Relaxed surfaces of LuPt6B2NaAg2 (Amm2)

Miller indices refer to the conventional cell with roughly a = 4.1 Å, b = 4.1 Å, c = 21.0 Å. A slab's termination, or an adsorbate's site, needn't be the most stable one. Unless it was free, the lattice is the bulk crystal's, which may come from another functional.

A (001) slab (2 Ag, 2 B, 1 Lu, 1 Na and 6 Pt atoms), relaxed in r2SCAN with the first 3 atoms held:
12
Lattice="4.0402 0 0 0 4.0657 0 0 0 24.8028" pbc="T T F"
Pt 0 0 12.261
Pt 2.02 2.033 12.27
B 2.02 0 13.078
B 2.02 0 7.591
Pt 0 0 8.122
Pt 2.02 2.033 8.118
Pt 2.02 0 10.193
Lu 0 2.033 10.192
Na 0 2.033 14.512
Pt 2.02 0 15.082
Ag 0 0 16.946
Ag 2.02 2.033 16.94

A (001) slab (2 Ag, 2 B, 1 Lu, 1 Na and 6 Pt atoms), relaxed in r2SCAN with the first 7 atoms held:
12
Lattice="4.0402 0 0 0 4.0657 0 0 0 24.8028" pbc="T T F"
B 2.02 0 6.341
Pt 0 0 6.872
Pt 2.02 2.033 6.868
Pt 2.02 0 8.943
Lu 0 2.033 8.942
Pt 0 0 11.011
Pt 2.02 2.033 11.02
B 2.02 0 11.741
Na 0 2.033 13.249
Pt 2.02 0 13.76
Ag 0 0 15.632
Ag 2.02 2.033 15.625

A (001) slab (2 Ag, 2 B, 1 Lu, 1 Na and 6 Pt atoms), relaxed in r2SCAN with the first 5 atoms held:
12
Lattice="4.0402 0 0 0 4.0657 0 0 0 24.8028" pbc="T T F"
Ag 0 0 6.607
Ag 2.02 2.033 6.613
Pt 2.02 0 8.47
Na 0 2.033 9.041
B 2.02 0 10.475
Pt 0 0 11.223
Pt 2.02 2.033 11.222
Pt 2.02 0 13.293
Lu 0 2.033 13.306
Pt 0 0 15.369
Pt 2.02 2.033 15.374
B 2.02 0 15.905

A (001) slab with H added as an adsorbate (8 Ag, 8 B, 1 H, 4 Lu, 4 Na and 24 Pt atoms), relaxed in r2SCAN with the first 20 atoms held:
49
Lattice="0 8.1313 0 -8.0804 -4.0657 0 0 0 24.8028" pbc="T T F"
Ag -6.06 -2.033 6.613
Ag -4.04 0 6.607
Ag 0 0 6.607
Ag -6.06 2.033 6.613
Ag -2.02 2.033 6.613
Ag -4.04 4.066 6.607
Ag 0 4.066 6.607
Ag -2.02 6.098 6.613
Pt -6.06 0 8.47
Pt -2.02 0 8.47
Pt -6.06 4.066 8.47
Pt -2.02 4.066 8.47
Na -4.04 -2.033 9.041
Na -4.04 2.033 9.041
Na 0 2.033 9.041
Na 0 6.098 9.041
B -6.06 0 10.475
B -2.02 0 10.475
B -6.06 4.066 10.475
B -2.02 4.066 10.475
Pt -6.06 -2.033 11.221
Pt -8.076 0 11.214
Pt -4.036 0 11.226
Pt -0.004 0 11.226
Pt -6.06 2.033 11.221
Pt -2.02 2.029 11.216
Pt -4.045 4.066 11.214
Pt -2.02 6.102 11.216
Pt -6.061 0 13.292
Pt -2.02 0 13.312
Lu -4.032 2.045 13.319
Lu -0.008 2.045 13.319
Pt -6.059 4.066 13.292
Pt -2.02 4.066 13.259
Lu -4.032 6.086 13.319
Lu -0.008 6.086 13.319
Pt -6.06 -2.033 15.364
Pt -4.061 0 15.352
Pt -6.061 2.033 15.364
Pt -2.02 2.076 15.389
Pt -8.06 4.066 15.352
Pt -3.978 4.065 15.394
Pt -0.062 4.066 15.394
Pt -2.02 6.055 15.389
B -2.02 0 15.765
B -6.117 0 15.869
B -6.004 4.066 15.869
B -2.02 4.066 16.394
H -2.02 4.066 17.596

A (001) slab with H added as an adsorbate (8 Ag, 8 B, 1 H, 4 Lu, 4 Na and 24 Pt atoms), relaxed in r2SCAN with the first 28 atoms held:
49
Lattice="0 8.1313 0 -8.0804 -4.0657 0 0 0 24.8028" pbc="T T F"
B -6.06 0 6.341
B -2.02 0 6.341
B -6.06 4.066 6.341
B -2.02 4.066 6.341
Pt -6.06 -2.033 6.868
Pt -4.04 0 6.872
Pt 0 0 6.872
Pt -6.06 2.033 6.868
Pt -2.02 2.033 6.868
Pt -4.04 4.066 6.872
Pt 0 4.066 6.872
Pt -2.02 6.098 6.868
Lu -4.04 -2.033 8.942
Pt -6.06 0 8.943
Pt -2.02 0 8.943
Lu -4.04 2.033 8.942
Lu 0 2.033 8.942
Pt -6.06 4.066 8.943
Pt -2.02 4.066 8.943
Lu 0 6.098 8.942
Pt -6.06 -2.033 11.02
Pt -4.04 0 11.011
Pt 0 0 11.011
Pt -6.06 2.033 11.02
Pt -2.02 2.033 11.02
Pt -4.04 4.066 11.011
Pt 0 4.066 11.011
Pt -2.02 6.098 11.02
B -2.036 0.032 11.74
B -6.077 4.1 11.749
B -6.079 0.033 11.817
B -2.045 4.099 11.75
Na -7.847 -2.37 13.29
Na -7.851 1.714 13.289
Na -3.816 1.713 13.287
Na -3.825 5.752 13.297
Pt -1.799 -0.41 13.695
Pt -5.793 3.68 13.7
Pt -1.713 3.676 13.686
Pt -5.782 -0.391 13.752
Ag -7.799 -0.445 15.616
Ag -1.741 1.6 15.568
Ag -5.781 1.653 15.599
Ag -3.711 3.615 15.586
Ag -7.818 3.672 15.562
Ag -1.693 5.652 15.602
Ag -5.725 -2.539 15.678
Ag -3.691 -0.482 15.686
H -4.837 -1.387 16.72

A (001) slab (8 Ag, 8 B, 4 Lu, 4 Na and 24 Pt atoms), relaxed in r2SCAN with the first 20 atoms held:
48
Lattice="0 8.1313 0 -8.0804 -4.0657 0 0 0 24.8028" pbc="T T F"
Ag -6.06 -2.033 6.613
Ag -4.04 0 6.607
Ag 0 0 6.607
Ag -6.06 2.033 6.613
Ag -2.02 2.033 6.613
Ag -4.04 4.066 6.607
Ag 0 4.066 6.607
Ag -2.02 6.098 6.613
Pt -6.06 0 8.47
Pt -2.02 0 8.47
Pt -6.06 4.066 8.47
Pt -2.02 4.066 8.47
Na -4.04 -2.033 9.041
Na -4.04 2.033 9.041
Na 0 2.033 9.041
Na 0 6.098 9.041
B -6.06 0 10.475
B -2.02 0 10.475
B -6.06 4.066 10.475
B -2.02 4.066 10.475
Pt -6.06 -2.033 11.224
Pt -4.04 0 11.227
Pt 0 0 11.227
Pt -6.06 2.033 11.224
Pt -2.02 2.032 11.224
Pt -4.04 4.066 11.226
Pt 0 4.066 11.226
Pt -2.02 6.099 11.224
Lu -4.04 -2.033 13.309
Pt -6.061 0 13.296
Pt -2.02 0 13.296
Lu -4.04 2.033 13.309
Lu 0 2.033 13.309
Pt -6.06 4.066 13.297
Pt -2.02 4.066 13.297
Lu 0 6.098 13.309
Pt -6.06 -2.033 15.377
Pt -4.04 0 15.373
Pt 0 0 15.373
Pt -6.061 2.033 15.377
Pt -2.02 2.033 15.377
Pt -4.04 4.065 15.373
Pt 0 4.066 15.373
Pt -2.02 6.099 15.377
B -6.06 0 15.916
B -2.02 0 15.916
B -6.06 4.066 15.916
B -2.02 4.066 15.916

A (001) slab with S added as an adsorbate (8 Ag, 8 B, 4 Lu, 4 Na, 24 Pt and 1 S atoms), relaxed in r2SCAN with the first 28 atoms held:
49
Lattice="0 8.1313 0 -8.0804 -4.0657 0 0 0 24.8028" pbc="T T F"
B -6.06 0 6.341
B -2.02 0 6.341
B -6.06 4.066 6.341
B -2.02 4.066 6.341
Pt -6.06 -2.033 6.868
Pt -4.04 0 6.872
Pt 0 0 6.872
Pt -6.06 2.033 6.868
Pt -2.02 2.033 6.868
Pt -4.04 4.066 6.872
Pt 0 4.066 6.872
Pt -2.02 6.098 6.868
Lu -4.04 -2.033 8.942
Pt -6.06 0 8.943
Pt -2.02 0 8.943
Lu -4.04 2.033 8.942
Lu 0 2.033 8.942
Pt -6.06 4.066 8.943
Pt -2.02 4.066 8.943
Lu 0 6.098 8.942
Pt -6.06 -2.033 11.02
Pt -4.04 0 11.011
Pt 0 0 11.011
Pt -6.06 2.033 11.02
Pt -2.02 2.033 11.02
Pt -4.04 4.066 11.011
Pt 0 4.066 11.011
Pt -2.02 6.098 11.02
B -6.051 0 11.699
B -6.07 4.066 11.699
B -2.02 4.066 11.733
B -2.02 0 11.897
Na -4.004 2.021 13.247
Na -0.036 2.021 13.247
Na -4.004 6.11 13.247
Na -0.036 6.11 13.247
Pt -6.028 0 13.723
Pt -6.093 4.066 13.723
Pt -2.02 4.066 13.775
Pt -2.02 0 13.886
Ag -6.06 -2.033 15.567
Ag -8.021 0 15.595
Ag -6.06 2.033 15.567
Ag -4.1 4.066 15.595
Ag -4.159 0 15.719
Ag -7.962 4.066 15.719
Ag -2.02 2.18 15.751
Ag -2.02 5.952 15.751
S -2.02 0 16.992

A (001) slab with S added as an adsorbate (8 Ag, 8 B, 4 Lu, 4 Na, 24 Pt and 1 S atoms), relaxed in r2SCAN with the first 28 atoms held:
49
Lattice="0 8.1313 0 -8.0804 -4.0657 0 0 0 24.8028" pbc="T T F"
B -6.06 0 6.341
B -2.02 0 6.341
B -6.06 4.066 6.341
B -2.02 4.066 6.341
Pt -6.06 -2.033 6.868
Pt -4.04 0 6.872
Pt 0 0 6.872
Pt -6.06 2.033 6.868
Pt -2.02 2.033 6.868
Pt -4.04 4.066 6.872
Pt 0 4.066 6.872
Pt -2.02 6.098 6.868
Lu -4.04 -2.033 8.942
Pt -6.06 0 8.943
Pt -2.02 0 8.943
Lu -4.04 2.033 8.942
Lu 0 2.033 8.942
Pt -6.06 4.066 8.943
Pt -2.02 4.066 8.943
Lu 0 6.098 8.942
Pt -6.06 -2.033 11.02
Pt -4.04 0 11.011
Pt 0 0 11.011
Pt -6.06 2.033 11.02
Pt -2.02 2.033 11.02
Pt -4.04 4.066 11.011
Pt 0 4.066 11.011
Pt -2.02 6.098 11.02
B -6.071 0.007 11.756
B -2.01 0.007 11.756
B -6.071 4.059 11.756
B -2.01 4.059 11.756
Na -8.049 2.033 13.245
Na -0.031 2.033 13.245
Na -4.04 -2.033 13.303
Na -4.04 2.033 13.261
Pt -5.997 -0.054 13.764
Pt -2.083 -0.054 13.764
Pt -5.997 4.12 13.764
Pt -2.083 4.12 13.764
Ag 0 0 15.545
Ag 0 4.066 15.545
Ag -6.08 2.033 15.558
Ag -2 2.033 15.558
Ag -6.112 -2.033 15.748
Ag -1.969 6.098 15.748
Ag -4.04 0.072 15.786
Ag -4.04 3.993 15.786
S -4.04 -2.033 17.179
